Relaxed structures from a DFT study of gaseous SiMe2(NC4H8); name: dimethyl(pyrrolidino)silicon

They can include metastable forms and fragments. An ion may have rearranged or come apart. Learned potentials proposed many of the starting structures.

The neutral form of SiMe2(NC4H8) (6 C, 14 H, 1 N and 1 Si atoms, doublet), relaxed in ωB97X-D3(BJ):
22
pbc="F F F"
Si 1.515 0.413 0.633
C 1.06 1.703 1.926
H 1.959 2.264 2.226
H 0.327 2.418 1.515
H 0.633 1.25 2.834
C 2.344 1.231 -0.845
H 1.65 1.934 -1.336
H 3.229 1.797 -0.512
H 2.683 0.497 -1.592
C -2.218 -0.955 -0.001
C -1.575 -1.228 -1.382
C -0.056 -1.133 -1.132
N 0.055 -0.333 0.082
C -1.025 -0.78 0.954
H -2.814 -0.031 -0.032
H -2.887 -1.766 0.325
H -1.891 -0.469 -2.113
H -1.853 -2.211 -1.791
H 0.369 -2.146 -0.984
H 0.487 -0.662 -1.964
H -1.216 -0.048 1.752
H -0.776 -1.747 1.436

The cation of SiMe2(NC4H8) (6 C, 14 H, 1 N and 1 Si atoms, charge +1, singlet), relaxed in ωB97X-D3(BJ):
22
pbc="F F F"
Si 1.016 1.045 0.308
C 1.061 1.804 1.971
H 2.101 1.842 2.334
H 0.701 2.846 1.911
H 0.444 1.258 2.697
C 2.204 1.516 -1.001
H 1.788 1.36 -2.007
H 2.499 2.571 -0.888
H 3.119 0.905 -0.906
C -2.111 -1.394 0.044
C -1.186 -1.974 -1.027
C -0.251 -0.806 -1.337
N -0.114 -0.1 -0.026
C -1.152 -0.597 0.928
H -2.855 -0.723 -0.413
H -2.653 -2.16 0.615
H -1.718 -2.322 -1.923
H -0.612 -2.823 -0.622
H 0.732 -1.122 -1.712
H -0.706 -0.121 -2.07
H -1.635 0.243 1.446
H -0.673 -1.247 1.677

The anion of SiMe2(NC4H8) (6 C, 14 H, 1 N and 1 Si atoms, charge -1, singlet), relaxed in ωB97X-D3(BJ):
22
pbc="F F F"
Si 0.74 1.678 -0.435
C 0.371 2.376 1.341
H 1.052 3.222 1.55
H -0.662 2.762 1.405
H 0.512 1.632 2.15
C 2.477 0.884 -0.015
H 2.817 0.214 -0.827
H 3.234 1.686 0.077
H 2.485 0.307 0.931
C -1.447 -1.759 0.32
C -1.797 -1.478 -1.164
C -0.72 -0.463 -1.605
N -0.337 0.207 -0.383
C -0.215 -0.863 0.581
H -2.28 -1.464 0.978
H -1.236 -2.825 0.512
H -2.799 -1.027 -1.247
H -1.793 -2.392 -1.783
H 0.133 -1.02 -2.069
H -1.073 0.263 -2.354
H -0.176 -0.475 1.611
H 0.713 -1.466 0.424
